Relaxed structures from a DFT study of an adlayer of atomic Ta on Si-terminated TaSi2(10-12)

They can include metastable forms and reference structures, such as a clean host or a free molecule. Learned potentials proposed many of the starting structures, and made any amorphous part.

A slab (60 Si and 28 Ta atoms), relaxed in rev-vdW-DF2 with the first 45 atoms held:
88
Lattice="14.3049 0 0 -4.6427 10.6756 0 0 0 25" pbc="T T F"
Si 10.787 1.638 6
Si 6.519 2.264 6.038
Si -0.298 5.197 6
Si 9.74 5.822 6.038
Si 2.923 8.755 6
Si -1.344 9.381 6.038
Si 13.721 0.529 6.488
Si 2.636 4.087 6.488
Si 5.857 7.646 6.488
Ta 8.317 0.564 6.88
Si 4.068 1.101 6.86
Ta 11.538 4.123 6.88
Si 7.289 4.66 6.86
Ta 0.454 7.681 6.88
Si 10.509 8.218 6.86
Ta 0.257 3.004 7.31
Ta 3.478 6.563 7.31
Ta 6.698 10.121 7.31
Ta 1.67 0.107 7.74
Ta 4.891 3.665 7.74
Ta 8.112 7.224 7.74
Si 9.069 3.049 7.759
Si -2.015 6.607 7.759
Si 1.205 10.166 7.759
Si 12.182 1.921 8.132
Si 1.098 5.48 8.132
Si 4.319 9.038 8.132
Si 6.761 2.045 8.581
Si 2.493 2.671 8.62
Si 9.981 5.604 8.581
Si 5.714 6.229 8.62
Si -1.103 9.162 8.581
Si 8.935 9.788 8.62
Si 9.695 0.936 9.069
Si -1.389 4.494 9.069
Si 1.831 8.053 9.069
Si 0.042 1.508 9.442
Si 3.263 5.067 9.442
Si 6.483 8.625 9.442
Ta 4.291 0.971 9.461
Ta 7.512 4.53 9.461
Ta 10.733 8.088 9.461
Ta 10.536 3.411 9.891
Ta -0.548 6.97 9.891
Ta 2.672 10.528 9.891
Ta 11.944 0.52 10.319
Si 5.049 3.437 10.311
Ta 0.866 4.091 10.321
Si 8.267 6.998 10.313
Ta 4.09 7.598 10.295
Si -2.824 10.556 10.31
Si 8.177 2.329 10.722
Si 11.405 5.879 10.705
Si 0.294 9.432 10.7
Si 12.779 3.095 11.181
Si 5.94 6.006 11.24
Si 1.676 6.62 11.182
Si 4.927 10.213 11.195
Si 2.7 2.457 11.257
Si 9.149 9.576 11.252
Si 5.661 1.356 11.711
Si 8.869 4.91 11.721
Si -2.201 8.474 11.713
Si 2.481 8.989 11.927
Ta 0.291 1.414 12.026
Ta 3.518 4.958 12.012
Ta 6.734 8.53 12.03
Si 10.39 1.92 12.22
Si -0.669 5.495 12.256
Ta 3.321 0.23 12.402
Ta 6.538 3.789 12.394
Ta 9.777 7.345 12.385
Ta 7.891 0.857 12.857
Ta 11.126 4.474 12.852
Si 4.318 7.445 12.938
Ta 0.101 8.091 12.903
Si 12.233 0.283 12.956
Si 1.136 3.881 12.957
Si 4.16 2.675 13.234
Si 7.353 6.235 13.236
Si -3.717 9.792 13.241
Si 12.777 2.664 13.59
Si 8.857 3.296 13.625
Si 1.892 6.334 13.629
Si -2.216 6.876 13.619
Si 4.983 9.775 13.642
Si 0.848 10.528 13.764
Ta 2.616 8.826 14.362

A slab (60 Si and 28 Ta atoms), relaxed in rev-vdW-DF2 with the first 45 atoms held:
88
Lattice="14.3049 0 0 -4.6427 10.6756 0 0 0 25" pbc="T T F"
Si 10.787 1.638 6
Si 6.519 2.264 6.038
Si -0.298 5.197 6
Si 9.74 5.822 6.038
Si 2.923 8.755 6
Si -1.344 9.381 6.038
Si 13.721 0.529 6.488
Si 2.636 4.087 6.488
Si 5.857 7.646 6.488
Ta 8.317 0.564 6.88
Si 4.068 1.101 6.86
Ta 11.538 4.123 6.88
Si 7.289 4.66 6.86
Ta 0.454 7.681 6.88
Si 10.509 8.218 6.86
Ta 0.257 3.004 7.31
Ta 3.478 6.563 7.31
Ta 6.698 10.121 7.31
Ta 1.67 0.107 7.74
Ta 4.891 3.665 7.74
Ta 8.112 7.224 7.74
Si 9.069 3.049 7.759
Si -2.015 6.607 7.759
Si 1.205 10.166 7.759
Si 12.182 1.921 8.132
Si 1.098 5.48 8.132
Si 4.319 9.038 8.132
Si 6.761 2.045 8.581
Si 2.493 2.671 8.62
Si 9.981 5.604 8.581
Si 5.714 6.229 8.62
Si -1.103 9.162 8.581
Si 8.935 9.788 8.62
Si 9.695 0.936 9.069
Si -1.389 4.494 9.069
Si 1.831 8.053 9.069
Si 0.042 1.508 9.442
Si 3.263 5.067 9.442
Si 6.483 8.625 9.442
Ta 4.291 0.971 9.461
Ta 7.512 4.53 9.461
Ta 10.733 8.088 9.461
Ta 10.536 3.411 9.891
Ta -0.548 6.97 9.891
Ta 2.672 10.528 9.891
Ta 11.941 0.512 10.301
Si 5.045 3.443 10.311
Ta 0.857 4.07 10.296
Si 8.267 7.028 10.301
Ta 4.082 7.622 10.327
Si -2.811 10.565 10.31
Si 8.187 2.309 10.697
Si 11.411 5.872 10.695
Si 0.315 9.442 10.698
Si 5.954 6.008 11.122
Si 12.778 3.083 11.17
Si 1.691 6.618 11.168
Si 4.924 10.173 11.185
Si 2.704 2.473 11.271
Si 9.136 9.606 11.252
Si 8.915 4.935 11.565
Si 5.643 1.371 11.715
Si -2.193 8.485 11.71
Ta 0.295 1.42 12.029
Ta 3.534 4.966 12.043
Ta 6.74 8.49 12.044
Si 10.412 1.915 12.189
Si -0.682 5.47 12.212
Si 2.488 9.054 12.171
Ta 9.808 7.366 12.318
Ta 3.329 0.237 12.379
Ta 6.571 3.788 12.381
Ta 7.909 0.881 12.824
Ta 0.051 8.025 12.842
Si 1.143 3.851 12.94
Ta 11.109 4.471 12.878
Si 12.225 0.226 12.955
Si 4.305 7.407 13
Si -3.715 9.788 13.219
Si 4.166 2.662 13.26
Si 6.358 6.168 13.475
Si 12.743 2.596 13.573
Si 1.742 6.254 13.586
Si -2.206 6.847 13.644
Si 4.84 9.715 13.607
Si 1.005 10.432 13.622
Si 8.803 3.089 13.771
Ta 8.748 5.553 14.014

A slab (60 Si and 30 Ta atoms), relaxed in rev-vdW-DF2 with the first 45 atoms held:
90
Lattice="14.3049 0 0 -4.6427 10.6756 0 0 0 25" pbc="T T F"
Si 10.787 1.638 6
Si 6.519 2.264 6.038
Si -0.298 5.197 6
Si 9.74 5.822 6.038
Si 2.923 8.755 6
Si -1.344 9.381 6.038
Si 13.721 0.529 6.488
Si 2.636 4.087 6.488
Si 5.857 7.646 6.488
Ta 8.317 0.564 6.88
Si 4.068 1.101 6.86
Ta 11.538 4.123 6.88
Si 7.289 4.66 6.86
Ta 0.454 7.681 6.88
Si 10.509 8.218 6.86
Ta 0.257 3.004 7.31
Ta 3.478 6.563 7.31
Ta 6.698 10.121 7.31
Ta 1.67 0.107 7.74
Ta 4.891 3.665 7.74
Ta 8.112 7.224 7.74
Si 9.069 3.049 7.759
Si -2.015 6.607 7.759
Si 1.205 10.166 7.759
Si 12.182 1.921 8.132
Si 1.098 5.48 8.132
Si 4.319 9.038 8.132
Si 6.761 2.045 8.581
Si 2.493 2.671 8.62
Si 9.981 5.604 8.581
Si 5.714 6.229 8.62
Si -1.103 9.162 8.581
Si 8.935 9.788 8.62
Si 9.695 0.936 9.069
Si -1.389 4.494 9.069
Si 1.831 8.053 9.069
Si 0.042 1.508 9.442
Si 3.263 5.067 9.442
Si 6.483 8.625 9.442
Ta 4.291 0.971 9.461
Ta 7.512 4.53 9.461
Ta 10.733 8.088 9.461
Ta 10.536 3.411 9.891
Ta -0.548 6.97 9.891
Ta 2.672 10.528 9.891
Ta 11.949 0.489 10.304
Si 5.042 3.44 10.317
Ta 0.864 4.047 10.304
Si 8.262 6.999 10.317
Ta 4.085 7.606 10.304
Si -2.822 10.557 10.317
Si 8.151 2.316 10.729
Si 11.372 5.875 10.73
Si 0.288 9.434 10.73
Si 2.727 2.461 11.232
Si 12.78 3.07 11.232
Si 5.947 6.02 11.233
Si 1.696 6.629 11.232
Si 9.168 9.578 11.232
Si 4.917 10.188 11.232
Si 5.651 1.353 11.745
Si 8.872 4.911 11.745
Si -2.212 8.47 11.746
Ta 0.32 1.431 12.022
Si 10.311 1.849 11.955
Ta 3.541 4.989 12.021
Si -0.772 5.407 11.954
Ta 6.761 8.548 12.021
Si 2.449 8.966 11.954
Ta 3.299 0.239 12.42
Ta 6.519 3.798 12.419
Ta 9.741 7.356 12.42
Si 12.281 0.441 12.944
Ta 7.932 0.848 12.88
Si 1.198 4 12.945
Ta 11.152 4.407 12.88
Si 4.418 7.559 12.944
Ta 0.068 7.965 12.88
Si 4.096 2.723 13.248
Si 7.319 6.282 13.248
Si -3.767 9.84 13.249
Si 8.708 3.316 13.74
Si -2.377 6.876 13.739
Si 0.844 10.435 13.74
Si 12.939 2.761 13.865
Si 1.856 6.321 13.865
Si 5.076 9.879 13.864
Ta 10.552 1.736 14.398
Ta -0.532 5.294 14.398
Ta 2.688 8.852 14.398

A slab (60 Si and 30 Ta atoms), relaxed in rev-vdW-DF2 with the first 45 atoms held:
90
Lattice="14.3049 0 0 -4.6427 10.6756 0 0 0 25" pbc="T T F"
Si 10.787 1.638 6
Si 6.519 2.264 6.038
Si -0.298 5.197 6
Si 9.74 5.822 6.038
Si 2.923 8.755 6
Si -1.344 9.381 6.038
Si 13.721 0.529 6.488
Si 2.636 4.087 6.488
Si 5.857 7.646 6.488
Ta 8.317 0.564 6.88
Si 4.068 1.101 6.86
Ta 11.538 4.123 6.88
Si 7.289 4.66 6.86
Ta 0.454 7.681 6.88
Si 10.509 8.218 6.86
Ta 0.257 3.004 7.31
Ta 3.478 6.563 7.31
Ta 6.698 10.121 7.31
Ta 1.67 0.107 7.74
Ta 4.891 3.665 7.74
Ta 8.112 7.224 7.74
Si 9.069 3.049 7.759
Si -2.015 6.607 7.759
Si 1.205 10.166 7.759
Si 12.182 1.921 8.132
Si 1.098 5.48 8.132
Si 4.319 9.038 8.132
Si 6.761 2.045 8.581
Si 2.493 2.671 8.62
Si 9.981 5.604 8.581
Si 5.714 6.229 8.62
Si -1.103 9.162 8.581
Si 8.935 9.788 8.62
Si 9.695 0.936 9.069
Si -1.389 4.494 9.069
Si 1.831 8.053 9.069
Si 0.042 1.508 9.442
Si 3.263 5.067 9.442
Si 6.483 8.625 9.442
Ta 4.291 0.971 9.461
Ta 7.512 4.53 9.461
Ta 10.733 8.088 9.461
Ta 10.536 3.411 9.891
Ta -0.548 6.97 9.891
Ta 2.672 10.528 9.891
Ta 11.938 0.533 10.319
Si 5.044 3.443 10.311
Ta 0.86 4.051 10.301
Si 8.261 7.016 10.301
Ta 4.079 7.591 10.314
Si -2.814 10.556 10.305
Si 8.202 2.289 10.743
Si 11.401 5.863 10.709
Si 0.281 9.431 10.726
Si 5.989 6.022 11.119
Si 2.722 2.477 11.239
Si 12.76 3.065 11.197
Si 1.697 6.608 11.238
Si 9.131 9.617 11.237
Si 4.951 10.179 11.219
Si 8.921 4.918 11.577
Si 5.652 1.363 11.72
Si -2.187 8.476 11.724
Si 2.419 8.969 11.938
Ta 0.314 1.434 12.024
Ta 3.584 4.973 12.046
Si -0.747 5.433 11.954
Ta 6.774 8.48 12.05
Si 10.4 1.908 12.249
Ta 9.794 7.377 12.334
Ta 3.294 0.252 12.397
Ta 6.545 3.788 12.392
Si 12.257 0.325 12.947
Ta 7.881 0.783 12.866
Si 1.187 4.063 12.944
Ta 11.153 4.475 12.903
Ta 0.062 7.959 12.89
Si 4.32 7.486 12.977
Si -3.711 9.823 13.199
Si 4.114 2.685 13.26
Si 6.26 6.153 13.507
Si -1.16 2.943 13.663
Si 5.073 9.753 13.713
Si 0.774 10.446 13.738
Si 8.764 3.078 13.773
Si -2.457 6.906 13.837
Si 1.917 6.432 13.945
Ta 8.699 5.565 14.008
Ta -0.486 5.454 14.395
Ta 2.664 8.947 14.384

A slab (60 Si and 30 Ta atoms), relaxed in rev-vdW-DF2 with the first 45 atoms held:
90
Lattice="14.3049 0 0 -4.6427 10.6756 0 0 0 25" pbc="T T F"
Si 10.787 1.638 6
Si 6.519 2.264 6.038
Si -0.298 5.197 6
Si 9.74 5.822 6.038
Si 2.923 8.755 6
Si -1.344 9.381 6.038
Si 13.721 0.529 6.488
Si 2.636 4.087 6.488
Si 5.857 7.646 6.488
Ta 8.317 0.564 6.88
Si 4.068 1.101 6.86
Ta 11.538 4.123 6.88
Si 7.289 4.66 6.86
Ta 0.454 7.681 6.88
Si 10.509 8.218 6.86
Ta 0.257 3.004 7.31
Ta 3.478 6.563 7.31
Ta 6.698 10.121 7.31
Ta 1.67 0.107 7.74
Ta 4.891 3.665 7.74
Ta 8.112 7.224 7.74
Si 9.069 3.049 7.759
Si -2.015 6.607 7.759
Si 1.205 10.166 7.759
Si 12.182 1.921 8.132
Si 1.098 5.48 8.132
Si 4.319 9.038 8.132
Si 6.761 2.045 8.581
Si 2.493 2.671 8.62
Si 9.981 5.604 8.581
Si 5.714 6.229 8.62
Si -1.103 9.162 8.581
Si 8.935 9.788 8.62
Si 9.695 0.936 9.069
Si -1.389 4.494 9.069
Si 1.831 8.053 9.069
Si 0.042 1.508 9.442
Si 3.263 5.067 9.442
Si 6.483 8.625 9.442
Ta 4.291 0.971 9.461
Ta 7.512 4.53 9.461
Ta 10.733 8.088 9.461
Ta 10.536 3.411 9.891
Ta -0.548 6.97 9.891
Ta 2.672 10.528 9.891
Ta 11.948 0.526 10.332
Si 5.053 3.442 10.318
Ta 0.858 4.044 10.301
Si 8.273 7.005 10.321
Ta 4.09 7.597 10.3
Si -2.808 10.55 10.32
Si 8.183 2.323 10.731
Si 11.371 5.873 10.708
Si 0.287 9.422 10.759
Si 12.76 3.065 11.186
Si 5.989 6.017 11.158
Si 1.686 6.633 11.189
Si 4.933 10.206 11.192
Si 2.734 2.458 11.265
Si 9.16 9.584 11.26
Si 5.643 1.377 11.752
Si 8.819 4.934 11.791
Si -2.172 8.457 11.76
Ta 3.515 4.969 11.94
Ta 0.307 1.421 12.031
Si -0.756 5.439 11.953
Ta 6.756 8.528 12.004
Si 2.491 8.963 11.95
Si 10.38 1.935 12.234
Ta 3.304 0.236 12.435
Ta 6.492 3.813 12.441
Ta 9.776 7.358 12.414
Ta 7.889 0.828 12.857
Si 1.07 3.983 12.912
Ta 11.135 4.506 12.886
Si 12.212 0.367 12.963
Si 4.508 7.419 13.027
Ta 0.168 7.918 12.953
Si -3.708 9.808 13.25
Si 4.156 2.712 13.42
Si 6.958 6.279 13.393
Si 12.994 2.853 13.635
Si 8.836 3.259 13.632
Si 5.057 9.807 13.653
Si -2.375 6.889 13.777
Si 0.844 10.436 13.758
Si 2.01 6.256 14.073
Ta 4.464 5.147 14.306
Ta -0.47 5.366 14.4
Ta 2.702 8.833 14.379

A slab (60 Si and 30 Ta atoms), relaxed in rev-vdW-DF2 with the first 45 atoms held:
90
Lattice="14.3049 0 0 -4.6427 10.6756 0 0 0 25" pbc="T T F"
Si 10.787 1.638 6
Si 6.519 2.264 6.038
Si -0.298 5.197 6
Si 9.74 5.822 6.038
Si 2.923 8.755 6
Si -1.344 9.381 6.038
Si 13.721 0.529 6.488
Si 2.636 4.087 6.488
Si 5.857 7.646 6.488
Ta 8.317 0.564 6.88
Si 4.068 1.101 6.86
Ta 11.538 4.123 6.88
Si 7.289 4.66 6.86
Ta 0.454 7.681 6.88
Si 10.509 8.218 6.86
Ta 0.257 3.004 7.31
Ta 3.478 6.563 7.31
Ta 6.698 10.121 7.31
Ta 1.67 0.107 7.74
Ta 4.891 3.665 7.74
Ta 8.112 7.224 7.74
Si 9.069 3.049 7.759
Si -2.015 6.607 7.759
Si 1.205 10.166 7.759
Si 12.182 1.921 8.132
Si 1.098 5.48 8.132
Si 4.319 9.038 8.132
Si 6.761 2.045 8.581
Si 2.493 2.671 8.62
Si 9.981 5.604 8.581
Si 5.714 6.229 8.62
Si -1.103 9.162 8.581
Si 8.935 9.788 8.62
Si 9.695 0.936 9.069
Si -1.389 4.494 9.069
Si 1.831 8.053 9.069
Si 0.042 1.508 9.442
Si 3.263 5.067 9.442
Si 6.483 8.625 9.442
Ta 4.291 0.971 9.461
Ta 7.512 4.53 9.461
Ta 10.733 8.088 9.461
Ta 10.536 3.411 9.891
Ta -0.548 6.97 9.891
Ta 2.672 10.528 9.891
Ta 11.949 0.522 10.319
Si 5.049 3.463 10.304
Ta 0.852 4.047 10.315
Si 8.288 7.017 10.329
Ta 4.077 7.628 10.316
Si -2.806 10.566 10.314
Si 8.183 2.312 10.706
Si 11.351 5.873 10.727
Si 0.318 9.444 10.697
Si 2.765 2.474 11.104
Si 12.762 3.044 11.172
Si 5.941 6.048 11.235
Si 1.756 6.571 11.188
Si 4.913 10.206 11.185
Si 9.144 9.566 11.253
Si 5.675 1.363 11.563
Si -2.153 8.414 11.627
Si 8.881 4.94 11.702
Si -0.823 5.452 11.933
Ta 0.352 1.453 12.034
Ta 6.746 8.543 12.039
Ta 3.564 4.905 12.07
Si 10.398 1.877 12.228
Si 2.569 9.033 12.206
Ta 6.569 3.802 12.341
Ta 3.298 0.228 12.423
Ta 9.803 7.361 12.485
Ta 0.122 7.889 12.768
Ta 7.849 0.905 12.894
Ta 11.133 4.42 12.862
Si 12.264 0.328 12.965
Si 1.004 3.963 13.019
Si 4.42 7.342 12.963
Si 7.347 6.237 13.245
Si -3.849 9.958 13.323
Si 2.926 2.581 13.499
Si 13.039 2.887 13.647
Si 8.854 3.246 13.588
Si 4.856 9.722 13.599
Si 1.825 6.165 13.74
Si 0.852 10.129 13.828
Ta 5.354 1.94 13.974
Ta -2.061 8.458 14.168
Ta -0.716 5.64 14.371
Si 11.103 6.306 14.537

A slab (60 Si and 33 Ta atoms), relaxed in rev-vdW-DF2 with the first 45 atoms held:
93
Lattice="14.3049 0 0 -4.6427 10.6756 0 0 0 25" pbc="T T F"
Si 10.787 1.638 6
Si 6.519 2.264 6.038
Si -0.298 5.197 6
Si 9.74 5.822 6.038
Si 2.923 8.755 6
Si -1.344 9.381 6.038
Si 13.721 0.529 6.488
Si 2.636 4.087 6.488
Si 5.857 7.646 6.488
Ta 8.317 0.564 6.88
Si 4.068 1.101 6.86
Ta 11.538 4.123 6.88
Si 7.289 4.66 6.86
Ta 0.454 7.681 6.88
Si 10.509 8.218 6.86
Ta 0.257 3.004 7.31
Ta 3.478 6.563 7.31
Ta 6.698 10.121 7.31
Ta 1.67 0.107 7.74
Ta 4.891 3.665 7.74
Ta 8.112 7.224 7.74
Si 9.069 3.049 7.759
Si -2.015 6.607 7.759
Si 1.205 10.166 7.759
Si 12.182 1.921 8.132
Si 1.098 5.48 8.132
Si 4.319 9.038 8.132
Si 6.761 2.045 8.581
Si 2.493 2.671 8.62
Si 9.981 5.604 8.581
Si 5.714 6.229 8.62
Si -1.103 9.162 8.581
Si 8.935 9.788 8.62
Si 9.695 0.936 9.069
Si -1.389 4.494 9.069
Si 1.831 8.053 9.069
Si 0.042 1.508 9.442
Si 3.263 5.067 9.442
Si 6.483 8.625 9.442
Ta 4.291 0.971 9.461
Ta 7.512 4.53 9.461
Ta 10.733 8.088 9.461
Ta 10.536 3.411 9.891
Ta -0.548 6.97 9.891
Ta 2.672 10.528 9.891
Ta 11.968 0.478 10.315
Si 5.058 3.442 10.34
Ta 0.845 4.059 10.332
Si 8.29 7.007 10.342
Ta 4.085 7.614 10.32
Si -2.774 10.572 10.356
Si 8.16 2.329 10.726
Si 11.315 5.873 10.768
Si 0.27 9.435 10.781
Si 1.699 6.617 11.148
Si 12.773 3.06 11.217
Si 5.982 6.037 11.175
Si 9.195 9.547 11.215
Si 4.945 10.161 11.177
Si 2.732 2.455 11.254
Si 5.692 1.272 11.642
Si -2.14 8.385 11.653
Si 8.78 4.914 11.822
Si 10.328 1.843 11.946
Ta 0.334 1.443 12.015
Ta 3.522 4.994 11.965
Si -0.85 5.434 11.969
Ta 6.784 8.545 12.012
Si 2.456 8.97 11.982
Ta 6.403 3.832 12.539
Ta 9.759 7.349 12.526
Ta 3.307 0.237 12.585
Ta 7.987 0.776 12.835
Ta 11.078 4.325 12.874
Ta 0.162 7.824 12.907
Si 12.261 0.374 12.967
Si 0.922 3.975 12.999
Si 4.459 7.56 13.065
Si -3.954 9.98 13.339
Si 6.987 6.324 13.389
Si 3.88 2.889 13.469
Si 12.987 2.83 13.814
Si 8.595 3.226 13.799
Si 5.162 9.902 13.881
Ta 5.71 1.311 14.147
Si 1.967 6.241 14.113
Ta -2.162 8.454 14.173
Ta 4.476 5.281 14.342
Ta 10.566 1.776 14.389
Ta -0.699 5.518 14.421
Ta 2.624 9.176 14.407
Si 11.095 6.228 14.55
Si 0.029 9.757 14.67

A slab (60 Si and 33 Ta atoms), relaxed in rev-vdW-DF2 with the first 45 atoms held:
93
Lattice="14.3049 0 0 -4.6427 10.6756 0 0 0 25" pbc="T T F"
Si 10.787 1.638 6
Si 6.519 2.264 6.038
Si -0.298 5.197 6
Si 9.74 5.822 6.038
Si 2.923 8.755 6
Si -1.344 9.381 6.038
Si 13.721 0.529 6.488
Si 2.636 4.087 6.488
Si 5.857 7.646 6.488
Ta 8.317 0.564 6.88
Si 4.068 1.101 6.86
Ta 11.538 4.123 6.88
Si 7.289 4.66 6.86
Ta 0.454 7.681 6.88
Si 10.509 8.218 6.86
Ta 0.257 3.004 7.31
Ta 3.478 6.563 7.31
Ta 6.698 10.121 7.31
Ta 1.67 0.107 7.74
Ta 4.891 3.665 7.74
Ta 8.112 7.224 7.74
Si 9.069 3.049 7.759
Si -2.015 6.607 7.759
Si 1.205 10.166 7.759
Si 12.182 1.921 8.132
Si 1.098 5.48 8.132
Si 4.319 9.038 8.132
Si 6.761 2.045 8.581
Si 2.493 2.671 8.62
Si 9.981 5.604 8.581
Si 5.714 6.229 8.62
Si -1.103 9.162 8.581
Si 8.935 9.788 8.62
Si 9.695 0.936 9.069
Si -1.389 4.494 9.069
Si 1.831 8.053 9.069
Si 0.042 1.508 9.442
Si 3.263 5.067 9.442
Si 6.483 8.625 9.442
Ta 4.291 0.971 9.461
Ta 7.512 4.53 9.461
Ta 10.733 8.088 9.461
Ta 10.536 3.411 9.891
Ta -0.548 6.97 9.891
Ta 2.672 10.528 9.891
Ta 11.95 0.495 10.336
Si 5.059 3.445 10.342
Ta 0.844 4.049 10.323
Ta 4.111 7.604 10.325
Si -2.807 10.554 10.331
Si 8.307 7.028 10.359
Si 8.099 2.301 10.771
Si 11.336 5.889 10.754
Si 0.287 9.433 10.755
Si 1.705 6.608 11.138
Si 2.738 2.475 11.249
Si 12.784 3.045 11.196
Si 5.995 6.004 11.179
Si 9.182 9.561 11.241
Si 4.916 10.186 11.22
Si -2.133 8.372 11.637
Si 8.9 4.847 11.658
Si 5.598 1.351 11.796
Ta 0.329 1.43 12.021
Si 10.242 1.875 11.971
Ta 3.511 4.971 11.958
Si -0.809 5.447 11.962
Ta 6.772 8.571 11.996
Si 2.484 8.942 11.956
Ta 3.221 0.234 12.5
Ta 6.491 3.823 12.567
Ta 9.761 7.361 12.594
Ta 7.866 0.746 12.896
Ta 11.174 4.33 12.86
Ta 0.201 7.84 12.898
Si 12.129 0.449 13.008
Si 0.962 4.016 12.983
Si 4.517 7.464 13.071
Si 4.066 2.728 13.402
Si 6.922 6.415 13.443
Si -3.886 9.997 13.361
Si 5.155 9.943 13.784
Si 0.754 10.35 13.819
Si 12.973 2.739 13.879
Si 2.006 6.203 14.113
Ta -2.148 8.36 14.129
Ta 8.86 4.935 14.183
Ta 4.53 5.129 14.309
Ta 10.409 2.027 14.4
Ta -0.644 5.569 14.413
Ta 2.715 8.844 14.389
Si 7.893 2.675 14.535
Si 11.061 6.189 14.71

A slab (60 Si and 33 Ta atoms), relaxed in rev-vdW-DF2 with the first 45 atoms held:
93
Lattice="14.3049 0 0 -4.6427 10.6756 0 0 0 25" pbc="T T F"
Si 10.787 1.638 6
Si 6.519 2.264 6.038
Si -0.298 5.197 6
Si 9.74 5.822 6.038
Si 2.923 8.755 6
Si -1.344 9.381 6.038
Si 13.721 0.529 6.488
Si 2.636 4.087 6.488
Si 5.857 7.646 6.488
Ta 8.317 0.564 6.88
Si 4.068 1.101 6.86
Ta 11.538 4.123 6.88
Si 7.289 4.66 6.86
Ta 0.454 7.681 6.88
Si 10.509 8.218 6.86
Ta 0.257 3.004 7.31
Ta 3.478 6.563 7.31
Ta 6.698 10.121 7.31
Ta 1.67 0.107 7.74
Ta 4.891 3.665 7.74
Ta 8.112 7.224 7.74
Si 9.069 3.049 7.759
Si -2.015 6.607 7.759
Si 1.205 10.166 7.759
Si 12.182 1.921 8.132
Si 1.098 5.48 8.132
Si 4.319 9.038 8.132
Si 6.761 2.045 8.581
Si 2.493 2.671 8.62
Si 9.981 5.604 8.581
Si 5.714 6.229 8.62
Si -1.103 9.162 8.581
Si 8.935 9.788 8.62
Si 9.695 0.936 9.069
Si -1.389 4.494 9.069
Si 1.831 8.053 9.069
Si 0.042 1.508 9.442
Si 3.263 5.067 9.442
Si 6.483 8.625 9.442
Ta 4.291 0.971 9.461
Ta 7.512 4.53 9.461
Ta 10.733 8.088 9.461
Ta 10.536 3.411 9.891
Ta -0.548 6.97 9.891
Ta 2.672 10.528 9.891
Ta 11.951 0.495 10.336
Si 5.058 3.445 10.342
Ta 0.844 4.049 10.322
Ta 4.111 7.604 10.325
Si -2.807 10.555 10.331
Si 8.307 7.028 10.359
Si 8.099 2.301 10.771
Si 11.336 5.889 10.753
Si 0.287 9.433 10.755
Si 1.705 6.607 11.139
Si 2.737 2.475 11.25
Si 12.784 3.046 11.196
Si 5.996 6.005 11.179
Si 9.182 9.561 11.242
Si 4.916 10.185 11.219
Si -2.133 8.372 11.637
Si 8.899 4.848 11.657
Si 5.598 1.351 11.796
Ta 0.329 1.43 12.021
Si 10.241 1.876 11.97
Ta 3.511 4.969 11.958
Si -0.809 5.447 11.962
Ta 6.772 8.571 11.996
Si 2.484 8.942 11.956
Ta 3.223 0.234 12.5
Ta 6.489 3.825 12.567
Ta 9.762 7.361 12.594
Ta 7.867 0.746 12.895
Ta 11.173 4.329 12.859
Ta 0.201 7.841 12.899
Si 12.128 0.455 13.007
Si 0.961 4.013 12.984
Si 4.516 7.462 13.068
Si 4.067 2.727 13.404
Si 6.922 6.417 13.444
Si -3.885 9.998 13.361
Si 5.156 9.942 13.782
Si 0.76 10.351 13.815
Si 12.972 2.742 13.882
Si 2.001 6.198 14.115
Ta -2.15 8.357 14.129
Ta 8.857 4.934 14.182
Ta 4.528 5.129 14.311
Ta 10.409 2.027 14.399
Ta -0.647 5.57 14.413
Ta 2.715 8.838 14.389
Si 7.891 2.674 14.536
Si 11.058 6.187 14.712

A slab (60 Si and 33 Ta atoms), relaxed in rev-vdW-DF2 with the first 45 atoms held:
93
Lattice="14.3049 0 0 -4.6427 10.6756 0 0 0 25" pbc="T T F"
Si 10.787 1.638 6
Si 6.519 2.264 6.038
Si -0.298 5.197 6
Si 9.74 5.822 6.038
Si 2.923 8.755 6
Si -1.344 9.381 6.038
Si 13.721 0.529 6.488
Si 2.636 4.087 6.488
Si 5.857 7.646 6.488
Ta 8.317 0.564 6.88
Si 4.068 1.101 6.86
Ta 11.538 4.123 6.88
Si 7.289 4.66 6.86
Ta 0.454 7.681 6.88
Si 10.509 8.218 6.86
Ta 0.257 3.004 7.31
Ta 3.478 6.563 7.31
Ta 6.698 10.121 7.31
Ta 1.67 0.107 7.74
Ta 4.891 3.665 7.74
Ta 8.112 7.224 7.74
Si 9.069 3.049 7.759
Si -2.015 6.607 7.759
Si 1.205 10.166 7.759
Si 12.182 1.921 8.132
Si 1.098 5.48 8.132
Si 4.319 9.038 8.132
Si 6.761 2.045 8.581
Si 2.493 2.671 8.62
Si 9.981 5.604 8.581
Si 5.714 6.229 8.62
Si -1.103 9.162 8.581
Si 8.935 9.788 8.62
Si 9.695 0.936 9.069
Si -1.389 4.494 9.069
Si 1.831 8.053 9.069
Si 0.042 1.508 9.442
Si 3.263 5.067 9.442
Si 6.483 8.625 9.442
Ta 4.291 0.971 9.461
Ta 7.512 4.53 9.461
Ta 10.733 8.088 9.461
Ta 10.536 3.411 9.891
Ta -0.548 6.97 9.891
Ta 2.672 10.528 9.891
Ta 11.937 0.499 10.32
Ta 0.853 4.036 10.318
Si 8.279 7.013 10.322
Ta 4.095 7.609 10.336
Si -2.814 10.547 10.329
Si 5.077 3.472 10.352
Si 11.368 5.889 10.728
Si 8.137 2.3 10.757
Si 0.278 9.416 10.787
Si 2.759 2.452 11.142
Si 12.793 3.032 11.193
Si 5.992 6.036 11.185
Si 1.702 6.625 11.227
Si 9.172 9.596 11.228
Si 4.912 10.192 11.217
Si 5.674 1.35 11.65
Si 8.93 4.847 11.626
Si -2.231 8.444 11.8
Si -0.776 5.418 11.95
Ta 0.34 1.403 12.045
Si 10.271 1.883 11.971
Ta 3.521 4.954 11.95
Ta 6.774 8.579 11.979
Si 2.433 8.945 12.001
Ta 3.297 0.249 12.476
Ta 9.648 7.352 12.495
Ta 6.563 3.864 12.571
Ta 11.201 4.355 12.853
Ta 0.086 7.838 12.921
Si 12.173 0.505 13.002
Ta 7.918 0.751 12.95
Si 1.069 3.92 12.979
Si 4.533 7.449 13.13
Si -3.798 9.82 13.267
Si 6.914 6.472 13.503
Si 3.132 2.742 13.561
Si -2.466 6.849 13.805
Si 5.236 9.907 13.818
Si 13.01 2.783 13.926
Si 2.033 6.279 14.009
Ta 5.507 1.884 14.131
Ta 8.895 4.957 14.117
Si 0.545 10.067 14.114
Ta 4.647 5.032 14.27
Ta 10.449 2.089 14.397
Ta -0.534 5.34 14.403
Ta 2.799 8.923 14.425
Si 7.902 2.708 14.699
